Relaxed structures from a DFT study of W at the (11-21)[1-100] symmetric tilt grain boundary in hcp Ru

They can include metastable forms and reference structures, such as a clean host or a free molecule. Learned potentials proposed many of the starting structures, and made any amorphous part.

A periodic cell (Ru159W), relaxed in r2SCAN with the first 28 atoms held:
160
Lattice="9.3673 0 0 -4.6836 8.9433 0 0 0 25.8807" pbc="T T T"
Ru 2.342 2.517 0
Ru 7.025 2.517 0
Ru 0 6.989 0
Ru 4.684 6.989 0
Ru 1.033 0.376 0.723
Ru 5.717 0.376 0.723
Ru -1.309 4.848 0.723
Ru 3.375 4.848 0.723
Ru 0.158 2.822 1.337
Ru 4.842 2.822 1.337
Ru -2.184 7.294 1.337
Ru 2.5 7.294 1.337
Ru 3.35 0.806 1.944
Ru 8.034 0.806 1.944
Ru 1.008 5.278 1.944
Ru 5.692 5.278 1.944
Ru 1.333 0.806 23.937
Ru 6.017 0.806 23.937
Ru -1.008 5.278 23.937
Ru 3.675 5.278 23.937
Ru -0.158 2.822 24.543
Ru 4.526 2.822 24.543
Ru -2.5 7.294 24.543
Ru 2.184 7.294 24.543
Ru 3.65 0.376 25.157
Ru 8.334 0.376 25.157
Ru 1.309 4.848 25.157
Ru 5.992 4.848 25.157
Ru 2.497 3.228 2.607
Ru 7.181 3.228 2.605
Ru 0.156 7.699 2.606
Ru 4.839 7.7 2.606
Ru 0.972 1.202 3.248
Ru 5.657 1.201 3.248
Ru -1.37 5.674 3.248
Ru 3.314 5.673 3.247
Ru 0.19 3.654 3.885
Ru 4.873 3.656 3.885
Ru -2.151 8.128 3.889
Ru 2.532 8.126 3.884
Ru 3.312 1.625 4.535
Ru 7.993 1.625 4.537
Ru 0.969 6.095 4.537
Ru 5.652 6.096 4.538
Ru 2.528 4.066 5.186
Ru 7.212 4.067 5.188
Ru 0.186 8.538 5.186
Ru 4.868 8.539 5.187
Ru 0.972 2.035 5.834
Ru 5.655 2.037 5.834
Ru -1.369 6.504 5.83
Ru 3.314 6.508 5.83
Ru 2.527 0 6.458
Ru 7.209 0.001 6.464
Ru 0.184 4.474 6.468
Ru 4.868 4.476 6.468
Ru 3.315 2.443 7.106
Ru 7.999 2.44 7.104
Ru 0.972 6.91 7.107
Ru 5.656 6.915 7.103
Ru -2.151 4.879 7.749
Ru 0.188 0.412 7.756
Ru 4.876 0.41 7.754
Ru 2.528 4.884 7.753
Ru 0.972 2.853 8.407
Ru 5.654 2.856 8.397
Ru -1.372 7.324 8.398
Ru 3.311 7.322 8.4
Ru 2.528 0.821 9.044
Ru 7.213 0.814 9.049
Ru 0.195 5.298 9.047
Ru 4.878 5.307 9.049
Ru -1.357 3.273 9.692
Ru 3.326 3.272 9.696
Ru -3.704 7.748 9.69
Ru 0.975 7.737 9.695
Ru 0.163 1.237 10.329
Ru 4.873 1.245 10.323
Ru -2.19 5.714 10.328
Ru 2.505 5.707 10.335
Ru 0.996 3.667 10.996
Ru 5.693 3.66 10.997
Ru -1.335 8.143 10.982
Ru 3.346 8.136 10.996
W 2.489 1.651 11.619
Ru 7.185 1.653 11.601
Ru 0.154 6.123 11.603
Ru 4.869 6.144 11.579
Ru -1.309 4.105 12.225
Ru 3.432 4.151 12.243
Ru 1.037 8.573 12.219
Ru -3.644 8.573 12.253
Ru 4.67 1.96 12.942
Ru -2.341 6.426 12.94
Ru -0.068 1.968 12.986
Ru 2.298 6.435 12.966
Ru 1.314 4.08 13.651
Ru 5.976 4.098 13.657
Ru -1.037 8.556 13.656
Ru 3.621 8.562 13.662
Ru 2.172 1.627 14.279
Ru 6.874 1.647 14.285
Ru -0.149 6.111 14.275
Ru 4.51 6.111 14.27
Ru -1.005 3.664 14.899
Ru 3.669 3.652 14.888
Ru -3.358 8.125 14.892
Ru 1.326 8.136 14.899
Ru -0.167 1.238 15.546
Ru 2.178 5.707 15.548
Ru 4.512 1.234 15.552
Ru -2.512 5.706 15.551
Ru 1.361 3.267 16.189
Ru 6.047 3.262 16.189
Ru -0.982 7.731 16.188
Ru 3.705 7.733 16.19
Ru 2.147 0.807 16.838
Ru 6.828 0.812 16.837
Ru -0.195 5.284 16.832
Ru 4.488 5.281 16.825
Ru -0.972 2.842 17.482
Ru 3.71 2.841 17.484
Ru -3.318 7.313 17.484
Ru 1.369 7.313 17.482
Ru -0.192 0.398 18.135
Ru 4.495 0.4 18.131
Ru -2.532 4.872 18.13
Ru 2.152 4.871 18.133
Ru 1.366 2.433 18.777
Ru 6.05 2.434 18.776
Ru -0.975 6.905 18.775
Ru 3.708 6.903 18.775
Ru -0.187 4.466 19.412
Ru 4.497 4.466 19.411
Ru -2.529 8.939 19.41
Ru 2.155 8.937 19.413
Ru -0.975 2.031 20.05
Ru 3.709 2.031 20.048
Ru -3.316 6.502 20.048
Ru 1.366 6.502 20.049
Ru 2.153 4.061 20.693
Ru 6.836 4.061 20.694
Ru -0.19 8.533 20.694
Ru 4.495 8.533 20.693
Ru 1.373 1.62 21.343
Ru 6.056 1.62 21.343
Ru -0.97 6.092 21.343
Ru 3.714 6.091 21.343
Ru -0.191 3.651 21.996
Ru 4.493 3.651 21.995
Ru -2.533 8.122 21.996
Ru 2.151 8.122 21.996
Ru 3.709 1.199 22.634
Ru 8.393 1.198 22.634
Ru 1.368 5.67 22.634
Ru 6.051 5.671 22.633
Ru 2.184 3.225 23.274
Ru 6.867 3.225 23.274
Ru -0.158 7.697 23.273
Ru 4.525 7.697 23.273

A periodic cell (Ru159W), relaxed in r2SCAN with the first 28 atoms held:
160
Lattice="9.3673 0 0 -4.6836 8.9433 0 0 0 25.8807" pbc="T T T"
Ru 2.342 2.517 0
Ru 7.025 2.517 0
Ru 0 6.989 0
Ru 4.684 6.989 0
Ru 1.033 0.376 0.723
Ru 5.717 0.376 0.723
Ru -1.309 4.848 0.723
Ru 3.375 4.848 0.723
Ru 0.158 2.822 1.337
Ru 4.842 2.822 1.337
Ru -2.184 7.294 1.337
Ru 2.5 7.294 1.337
Ru 3.35 0.806 1.944
Ru 8.034 0.806 1.944
Ru 1.008 5.278 1.944
Ru 5.692 5.278 1.944
Ru 1.333 0.806 23.937
Ru 6.017 0.806 23.937
Ru -1.008 5.278 23.937
Ru 3.675 5.278 23.937
Ru -0.158 2.822 24.543
Ru 4.526 2.822 24.543
Ru -2.5 7.294 24.543
Ru 2.184 7.294 24.543
Ru 3.65 0.376 25.157
Ru 8.334 0.376 25.157
Ru 1.309 4.848 25.157
Ru 5.992 4.848 25.157
Ru 2.495 3.225 2.605
Ru 7.18 3.226 2.606
Ru 0.153 7.697 2.606
Ru 4.837 7.697 2.606
Ru 0.97 1.198 3.247
Ru 5.653 1.198 3.248
Ru -1.372 5.669 3.249
Ru 3.311 5.668 3.247
Ru 0.186 3.651 3.885
Ru 4.869 3.651 3.884
Ru -2.156 8.122 3.884
Ru 2.528 8.123 3.885
Ru 3.305 1.618 4.536
Ru 7.989 1.62 4.541
Ru 0.964 6.09 4.538
Ru 5.648 6.09 4.538
Ru 2.524 4.06 5.186
Ru 7.205 4.059 5.185
Ru 0.18 8.53 5.186
Ru 4.865 8.53 5.188
Ru 0.968 2.028 5.83
Ru 5.65 2.027 5.829
Ru -1.376 6.498 5.83
Ru 3.308 6.499 5.832
Ru 0.178 4.464 6.468
Ru 4.861 4.466 6.47
Ru -2.164 8.937 6.466
Ru 2.518 8.934 6.465
Ru 3.306 2.428 7.101
Ru 7.989 2.427 7.098
Ru 0.965 6.901 7.104
Ru 5.649 6.902 7.105
Ru 0.182 0.399 7.747
Ru 2.522 4.868 7.749
Ru 4.863 0.396 7.751
Ru -2.162 4.872 7.751
Ru 0.962 2.841 8.402
Ru 5.643 2.838 8.402
Ru -1.38 7.312 8.403
Ru 3.304 7.309 8.398
Ru 2.525 0.807 9.05
Ru 4.869 5.282 9.046
Ru 7.208 0.806 9.051
Ru 0.181 5.282 9.053
Ru -1.373 3.252 9.679
Ru 3.317 3.25 9.69
Ru -3.721 7.736 9.69
Ru 0.963 7.736 9.683
Ru 0.147 1.231 10.33
Ru 4.84 1.222 10.329
Ru -2.191 5.694 10.343
Ru 2.49 5.707 10.328
Ru 0.993 3.647 10.983
Ru 5.647 3.641 10.976
Ru -1.346 8.116 10.999
Ru 3.348 8.115 10.995
Ru 2.486 1.632 11.609
Ru 7.187 1.643 11.597
Ru 0.174 6.119 11.595
Ru 4.838 6.09 11.606
Ru 3.365 4.087 12.219
Ru -3.682 8.559 12.196
Ru 1.036 8.566 12.223
W -1.276 4.095 12.259
Ru 0.04 1.949 12.937
Ru 4.664 1.953 12.941
Ru 2.353 6.433 12.939
Ru -2.369 6.465 12.957
Ru 5.961 4.112 13.631
Ru 1.329 4.107 13.676
Ru -1.017 8.569 13.672
Ru 3.642 8.583 13.66
Ru 2.209 1.657 14.285
Ru 6.862 1.664 14.27
Ru -0.166 6.11 14.28
Ru 4.538 6.151 14.287
Ru -0.999 3.666 14.901
Ru 3.678 3.678 14.905
Ru 1.333 8.145 14.884
Ru -3.342 8.156 14.895
Ru -2.497 5.721 15.541
Ru -0.156 1.25 15.554
Ru 4.536 1.25 15.556
Ru 2.181 5.728 15.554
Ru 1.37 3.279 16.184
Ru 6.055 3.277 16.187
Ru -0.969 7.75 16.192
Ru 3.713 7.752 16.194
Ru 2.156 0.827 16.832
Ru 6.84 0.825 16.826
Ru -0.186 5.299 16.831
Ru 4.497 5.297 16.832
Ru -0.965 2.853 17.49
Ru 3.721 2.855 17.487
Ru -3.305 7.325 17.477
Ru 1.377 7.329 17.482
Ru -0.181 0.409 18.134
Ru 4.5 0.411 18.134
Ru -2.526 4.882 18.132
Ru 2.158 4.884 18.131
Ru 1.374 2.444 18.779
Ru 6.056 2.444 18.774
Ru -0.969 6.914 18.777
Ru 3.716 6.916 18.777
Ru 2.162 0.002 19.413
Ru 6.846 0.004 19.412
Ru -0.179 4.475 19.415
Ru 4.503 4.475 19.413
Ru -0.969 2.039 20.046
Ru -3.311 6.51 20.048
Ru 1.373 6.51 20.048
Ru 3.714 2.039 20.05
Ru 2.158 4.069 20.694
Ru 6.842 4.069 20.693
Ru -0.184 8.54 20.693
Ru 4.5 8.54 20.694
Ru 1.376 1.626 21.343
Ru 6.06 1.626 21.343
Ru -0.966 6.098 21.343
Ru 3.718 6.098 21.343
Ru -0.189 3.655 21.995
Ru 4.496 3.655 21.996
Ru -2.53 8.127 21.996
Ru 2.154 8.127 21.995
Ru 3.712 1.202 22.634
Ru 8.396 1.202 22.634
Ru 1.37 5.674 22.634
Ru 6.055 5.674 22.634
Ru 2.185 3.227 23.275
Ru 6.869 3.227 23.275
Ru -0.157 7.699 23.274
Ru 4.527 7.699 23.274

A periodic cell (Ru159W), relaxed in r2SCAN with the first 28 atoms held:
160
Lattice="9.3673 0 0 -4.6836 8.9433 0 0 0 25.8807" pbc="T T T"
Ru 2.342 2.517 0
Ru 7.025 2.517 0
Ru 0 6.989 0
Ru 4.684 6.989 0
Ru 1.033 0.376 0.723
Ru 5.717 0.376 0.723
Ru -1.309 4.848 0.723
Ru 3.375 4.848 0.723
Ru 0.158 2.822 1.337
Ru 4.842 2.822 1.337
Ru -2.184 7.294 1.337
Ru 2.5 7.294 1.337
Ru 3.35 0.806 1.944
Ru 8.034 0.806 1.944
Ru 1.008 5.278 1.944
Ru 5.692 5.278 1.944
Ru 1.333 0.806 23.937
Ru 6.017 0.806 23.937
Ru -1.008 5.278 23.937
Ru 3.675 5.278 23.937
Ru -0.158 2.822 24.543
Ru 4.526 2.822 24.543
Ru -2.5 7.294 24.543
Ru 2.184 7.294 24.543
Ru 3.65 0.376 25.157
Ru 8.334 0.376 25.157
Ru 1.309 4.848 25.157
Ru 5.992 4.848 25.157
Ru 2.497 3.227 2.606
Ru 7.181 3.227 2.606
Ru 0.155 7.698 2.605
Ru 4.839 7.698 2.604
Ru 0.972 1.199 3.247
Ru 5.656 1.199 3.246
Ru -1.37 5.671 3.247
Ru 3.314 5.671 3.247
Ru 0.19 3.653 3.885
Ru 4.874 3.653 3.884
Ru -2.152 8.125 3.885
Ru 2.532 8.125 3.884
Ru 3.311 1.623 4.537
Ru 7.994 1.623 4.537
Ru 0.968 6.093 4.536
Ru 5.652 6.094 4.537
Ru 2.529 4.064 5.187
Ru 7.212 4.064 5.188
Ru 0.187 8.535 5.185
Ru 4.871 8.537 5.189
Ru 0.973 2.032 5.829
Ru 5.656 2.033 5.83
Ru -1.37 6.503 5.831
Ru 3.315 6.504 5.832
Ru 7.209 0 6.467
Ru 0.183 4.47 6.466
Ru 4.868 4.471 6.468
Ru -2.157 8.942 6.464
Ru 3.315 2.437 7.105
Ru 7.998 2.435 7.105
Ru 0.973 6.908 7.101
Ru 5.658 6.905 7.102
Ru 0.192 0.402 7.742
Ru 4.875 0.403 7.745
Ru 2.531 4.878 7.748
Ru -2.151 4.875 7.752
Ru 5.657 2.846 8.398
Ru 0.971 2.851 8.397
Ru -1.369 7.319 8.399
Ru 3.313 7.32 8.397
Ru 0.19 5.292 9.048
Ru 4.877 5.287 9.05
Ru 2.537 0.816 9.056
Ru 7.219 0.816 9.052
Ru -1.366 3.264 9.699
Ru 3.316 3.273 9.685
Ru -3.708 7.737 9.69
Ru 0.979 7.737 9.688
Ru 0.168 1.236 10.314
Ru 4.844 1.238 10.322
Ru -2.178 5.72 10.321
Ru 2.505 5.721 10.33
Ru 1.01 3.653 10.991
Ru 5.699 3.664 10.993
Ru -1.326 8.125 10.996
Ru 3.36 8.137 10.994
Ru 2.537 1.648 11.575
Ru 7.194 1.63 11.619
Ru 0.173 6.109 11.602
Ru 4.841 6.119 11.602
Ru -1.325 4.116 12.207
Ru 3.38 4.093 12.217
Ru -3.631 8.578 12.223
Ru 1.031 8.557 12.221
W -0.002 1.977 12.94
Ru 4.682 1.955 12.94
Ru 2.363 6.432 12.92
Ru -2.363 6.432 12.957
Ru 1.318 4.119 13.672
Ru 5.981 4.096 13.662
Ru -1.036 8.559 13.659
Ru 3.625 8.579 13.657
Ru 2.168 1.632 14.261
Ru 6.826 1.65 14.306
Ru -0.179 6.111 14.281
Ru 4.52 6.121 14.281
Ru -1.014 3.655 14.89
Ru 3.665 3.665 14.888
Ru -3.363 8.14 14.887
Ru 1.323 8.128 14.885
Ru -2.507 5.722 15.55
Ru -0.171 1.237 15.567
Ru 4.521 1.239 15.559
Ru 2.176 5.721 15.558
Ru 1.363 3.267 16.181
Ru 6.048 3.276 16.195
Ru -0.982 7.739 16.194
Ru 3.705 7.74 16.192
Ru 2.145 0.817 16.828
Ru 6.827 0.816 16.824
Ru -0.194 5.293 16.832
Ru 4.486 5.288 16.83
Ru 3.708 2.846 17.483
Ru -0.974 2.852 17.483
Ru -3.316 7.321 17.483
Ru 1.366 7.32 17.482
Ru -0.194 0.403 18.138
Ru 4.49 0.404 18.136
Ru -2.533 4.879 18.133
Ru 2.149 4.876 18.129
Ru 1.367 2.437 18.775
Ru 6.05 2.439 18.775
Ru -0.976 6.91 18.779
Ru 3.707 6.907 18.778
Ru 2.156 -0.001 19.413
Ru -0.186 4.47 19.415
Ru 4.497 4.47 19.412
Ru 2.155 8.941 19.416
Ru 3.709 2.034 20.05
Ru -3.318 6.505 20.048
Ru 1.366 6.505 20.048
Ru -0.976 2.034 20.052
Ru 2.153 4.065 20.693
Ru 6.836 4.065 20.694
Ru -0.189 8.536 20.695
Ru 4.494 8.537 20.691
Ru 1.371 1.624 21.343
Ru 6.055 1.623 21.343
Ru -0.97 6.094 21.344
Ru 3.714 6.094 21.343
Ru -0.191 3.653 21.995
Ru 4.492 3.653 21.996
Ru -2.534 8.125 21.995
Ru 2.15 8.125 21.995
Ru 3.709 1.2 22.634
Ru 8.394 1.201 22.634
Ru 1.368 5.672 22.634
Ru 6.052 5.672 22.634
Ru 2.184 3.227 23.275
Ru 6.867 3.227 23.274
Ru -0.158 7.698 23.275
Ru 4.525 7.697 23.276

A periodic cell (Ru159W), relaxed in r2SCAN with the first 28 atoms held:
160
Lattice="9.3673 0 0 -4.6836 8.9433 0 0 0 25.8807" pbc="T T T"
Ru 2.342 2.517 0
Ru 7.025 2.517 0
Ru 0 6.989 0
Ru 4.684 6.989 0
Ru 1.033 0.376 0.723
Ru 5.717 0.376 0.723
Ru -1.309 4.848 0.723
Ru 3.375 4.848 0.723
Ru 0.158 2.822 1.337
Ru 4.842 2.822 1.337
Ru -2.184 7.294 1.337
Ru 2.5 7.294 1.337
Ru 3.35 0.806 1.944
Ru 8.034 0.806 1.944
Ru 1.008 5.278 1.944
Ru 5.692 5.278 1.944
Ru 1.333 0.806 23.937
Ru 6.017 0.806 23.937
Ru -1.008 5.278 23.937
Ru 3.675 5.278 23.937
Ru -0.158 2.822 24.543
Ru 4.526 2.822 24.543
Ru -2.5 7.294 24.543
Ru 2.184 7.294 24.543
Ru 3.65 0.376 25.157
Ru 8.334 0.376 25.157
Ru 1.309 4.848 25.157
Ru 5.992 4.848 25.157
Ru 2.497 3.229 2.606
Ru 7.18 3.229 2.605
Ru 0.155 7.7 2.606
Ru 4.839 7.7 2.606
Ru 5.654 1.202 3.246
Ru -1.371 5.674 3.248
Ru 3.312 5.673 3.248
Ru 0.97 1.204 3.251
Ru 0.187 3.657 3.881
Ru 4.873 3.656 3.884
Ru -2.153 8.127 3.886
Ru 2.53 8.127 3.885
Ru 3.31 1.627 4.537
Ru 7.992 1.626 4.537
Ru 0.966 6.097 4.536
Ru 5.651 6.098 4.538
Ru 2.527 4.068 5.19
Ru 7.211 4.07 5.19
Ru 0.185 8.541 5.185
Ru 4.867 8.537 5.185
Ru 0.969 2.034 5.819
Ru 5.655 2.036 5.829
Ru -1.372 6.512 5.833
Ru 3.312 6.509 5.834
Ru 2.523 0.008 6.467
Ru 7.209 0.004 6.471
Ru 0.181 4.478 6.468
Ru 4.865 4.475 6.466
Ru 3.313 2.445 7.111
Ru 7.992 2.443 7.108
Ru 0.974 6.919 7.103
Ru 5.652 6.913 7.102
Ru 0.187 0.413 7.747
Ru -2.155 4.887 7.749
Ru 4.87 0.409 7.751
Ru 2.529 4.885 7.755
Ru 5.653 2.847 8.393
Ru 0.977 2.854 8.395
Ru -1.379 7.338 8.4
Ru 3.308 7.329 8.399
Ru 0.185 5.301 9.045
Ru 2.531 0.826 9.055
Ru 7.214 0.821 9.055
Ru 4.871 5.295 9.052
Ru -1.382 3.278 9.689
Ru 3.318 3.272 9.689
Ru -3.704 7.747 9.686
Ru 0.972 7.737 9.696
Ru 0.154 1.246 10.321
Ru 4.844 1.249 10.329
Ru -2.186 5.721 10.337
Ru 2.507 5.721 10.339
W 1.004 3.663 10.992
Ru 5.696 3.671 10.995
Ru 3.346 8.146 11.002
Ru -1.343 8.151 10.987
Ru 2.498 1.661 11.622
Ru 7.187 1.66 11.599
Ru 0.141 6.143 11.615
Ru 4.85 6.143 11.59
Ru -1.301 4.098 12.227
Ru -3.647 8.575 12.217
Ru 1.05 8.589 12.226
Ru 3.445 4.132 12.269
Ru -0.007 1.935 12.947
Ru 4.68 1.949 12.949
Ru -2.349 6.428 12.947
Ru 2.319 6.435 12.948
Ru 1.298 4.095 13.658
Ru 5.967 4.082 13.658
Ru -1.032 8.559 13.666
Ru 3.642 8.551 13.662
Ru 2.177 1.637 14.284
Ru 6.862 1.636 14.282
Ru -0.165 6.109 14.282
Ru 4.513 6.105 14.277
Ru -1.003 3.65 14.887
Ru 3.668 3.654 14.886
Ru -3.351 8.123 14.887
Ru 1.329 8.126 14.892
Ru -2.505 5.701 15.546
Ru -0.16 1.23 15.555
Ru 4.523 1.232 15.553
Ru 2.183 5.712 15.553
Ru 1.364 3.258 16.197
Ru 6.052 3.258 16.195
Ru -0.977 7.732 16.19
Ru 3.709 7.729 16.19
Ru 2.15 0.809 16.831
Ru 6.834 0.808 16.83
Ru -0.193 5.28 16.83
Ru 4.491 5.277 16.828
Ru -0.974 2.841 17.482
Ru 3.713 2.838 17.487
Ru -3.312 7.311 17.48
Ru 1.371 7.311 17.483
Ru -0.188 0.397 18.13
Ru 4.496 0.397 18.132
Ru -2.529 4.87 18.132
Ru 2.154 4.87 18.134
Ru 1.37 2.432 18.774
Ru 6.054 2.431 18.776
Ru -0.972 6.903 18.776
Ru 3.712 6.902 18.776
Ru -0.184 4.464 19.411
Ru 4.5 4.464 19.412
Ru -2.526 8.935 19.412
Ru 2.158 8.935 19.413
Ru -0.972 2.029 20.049
Ru 3.711 2.028 20.048
Ru -3.314 6.5 20.048
Ru 1.369 6.5 20.049
Ru 2.155 4.06 20.694
Ru 6.838 4.06 20.694
Ru -0.187 8.531 20.693
Ru 4.497 8.531 20.694
Ru 1.373 1.618 21.344
Ru 6.057 1.619 21.343
Ru -0.968 6.09 21.343
Ru 3.716 6.091 21.343
Ru -0.189 3.649 21.996
Ru 4.494 3.649 21.995
Ru -2.531 8.121 21.995
Ru 2.152 8.121 21.995
Ru 3.711 1.198 22.633
Ru 8.394 1.198 22.633
Ru 1.369 5.669 22.633
Ru 6.053 5.67 22.633
Ru 2.185 3.225 23.274
Ru 6.868 3.225 23.274
Ru -0.157 7.696 23.274
Ru 4.527 7.696 23.274

A periodic cell (Ru159W), relaxed in r2SCAN with the first 28 atoms held:
160
Lattice="9.3673 0 0 -4.6836 8.9433 0 0 0 25.8807" pbc="T T T"
Ru 2.342 2.517 0
Ru 7.025 2.517 0
Ru 0 6.989 0
Ru 4.684 6.989 0
Ru 1.033 0.376 0.723
Ru 5.717 0.376 0.723
Ru -1.309 4.848 0.723
Ru 3.375 4.848 0.723
Ru 0.158 2.822 1.337
Ru 4.842 2.822 1.337
Ru -2.184 7.294 1.337
Ru 2.5 7.294 1.337
Ru 3.35 0.806 1.944
Ru 8.034 0.806 1.944
Ru 1.008 5.278 1.944
Ru 5.692 5.278 1.944
Ru 1.333 0.806 23.937
Ru 6.017 0.806 23.937
Ru -1.008 5.278 23.937
Ru 3.675 5.278 23.937
Ru -0.158 2.822 24.543
Ru 4.526 2.822 24.543
Ru -2.5 7.294 24.543
Ru 2.184 7.294 24.543
Ru 3.65 0.376 25.157
Ru 8.334 0.376 25.157
Ru 1.309 4.848 25.157
Ru 5.992 4.848 25.157
Ru 2.497 3.226 2.605
Ru 7.179 3.226 2.603
Ru 0.155 7.697 2.606
Ru 4.838 7.697 2.607
Ru 0.972 1.199 3.246
Ru 5.655 1.199 3.247
Ru -1.371 5.67 3.246
Ru 3.313 5.67 3.248
Ru 0.189 3.652 3.885
Ru 4.873 3.654 3.887
Ru -2.154 8.125 3.882
Ru 2.529 8.122 3.881
Ru 3.309 1.619 4.534
Ru 7.991 1.618 4.53
Ru 0.967 6.092 4.538
Ru 5.651 6.094 4.538
Ru 2.527 4.061 5.185
Ru 7.21 4.064 5.187
Ru 0.185 8.533 5.19
Ru 4.868 8.535 5.187
Ru 0.972 2.032 5.834
Ru 5.652 2.03 5.834
Ru -1.367 6.509 5.828
Ru 3.311 6.502 5.829
Ru 0.182 4.47 6.471
Ru 4.867 4.47 6.468
Ru -2.16 8.938 6.468
Ru 2.525 8.94 6.468
Ru 3.311 2.428 7.1
Ru 8.005 2.431 7.099
Ru 0.97 6.908 7.099
Ru 5.648 6.912 7.106
Ru -2.158 4.878 7.747
Ru 0.186 0.401 7.752
Ru 4.871 0.397 7.751
Ru 2.529 4.871 7.751
Ru 0.972 2.839 8.388
Ru 5.64 2.844 8.403
Ru -1.376 7.306 8.406
Ru 3.313 7.308 8.401
Ru 7.21 0.802 9.046
Ru 2.531 0.813 9.055
Ru 0.195 5.287 9.052
Ru 4.875 5.285 9.055
W -1.373 3.256 9.708
Ru 3.322 3.267 9.7
Ru -3.716 7.732 9.684
Ru 0.97 7.737 9.697
Ru 0.17 1.234 10.332
Ru 4.844 1.239 10.331
Ru -2.188 5.722 10.345
Ru 2.499 5.71 10.339
Ru 1.02 3.659 11.009
Ru 5.676 3.654 10.991
Ru -1.33 8.139 10.998
Ru 3.347 8.143 10.992
Ru 2.502 1.642 11.618
Ru 7.175 1.632 11.631
Ru 0.162 6.117 11.595
Ru 4.842 6.12 11.601
Ru 3.381 4.097 12.241
Ru 1.023 8.545 12.217
Ru -3.644 8.56 12.228
Ru -1.277 4.107 12.254
Ru 0.009 1.948 12.935
Ru 4.704 1.951 12.931
Ru 2.334 6.428 12.95
Ru -2.354 6.428 12.954
Ru 1.281 4.101 13.65
Ru 5.981 4.095 13.658
Ru -1.046 8.575 13.662
Ru 3.638 8.573 13.663
Ru 2.173 1.656 14.288
Ru 6.862 1.658 14.3
Ru -0.165 6.125 14.281
Ru 4.523 6.12 14.277
Ru -1.011 3.668 14.904
Ru 3.677 3.666 14.895
Ru -3.354 8.136 14.887
Ru 1.332 8.137 14.889
Ru 2.18 5.716 15.547
Ru -0.156 1.245 15.551
Ru 4.526 1.244 15.551
Ru -2.503 5.718 15.553
Ru 1.366 3.273 16.195
Ru 6.043 3.276 16.195
Ru -0.977 7.745 16.192
Ru 3.707 7.745 16.189
Ru 2.149 0.818 16.83
Ru 6.832 0.82 16.832
Ru -0.191 5.292 16.831
Ru 4.49 5.293 16.831
Ru -0.97 2.851 17.482
Ru 3.712 2.851 17.483
Ru -3.313 7.322 17.483
Ru 1.372 7.322 17.481
Ru -0.188 0.407 18.131
Ru 4.496 0.407 18.131
Ru -2.53 4.879 18.133
Ru 2.154 4.88 18.133
Ru 1.369 2.439 18.776
Ru 6.053 2.439 18.778
Ru -0.972 6.912 18.776
Ru 3.711 6.912 18.777
Ru 2.157 0 19.413
Ru 6.841 -0.001 19.414
Ru -0.184 4.472 19.413
Ru 4.5 4.472 19.413
Ru -0.973 2.035 20.05
Ru 3.711 2.035 20.049
Ru -3.315 6.507 20.049
Ru 1.369 6.508 20.049
Ru 2.155 4.066 20.693
Ru 6.839 4.066 20.694
Ru -0.188 8.538 20.694
Ru 4.497 8.538 20.694
Ru 1.374 1.624 21.343
Ru 6.057 1.624 21.343
Ru -0.968 6.096 21.343
Ru 3.715 6.095 21.343
Ru -0.19 3.654 21.995
Ru 4.493 3.654 21.995
Ru -2.532 8.126 21.995
Ru 2.152 8.126 21.995
Ru 3.711 1.201 22.634
Ru 8.394 1.201 22.634
Ru 1.369 5.673 22.634
Ru 6.053 5.673 22.634
Ru 2.184 3.227 23.275
Ru 6.868 3.227 23.275
Ru -0.158 7.698 23.275
Ru 4.526 7.698 23.274
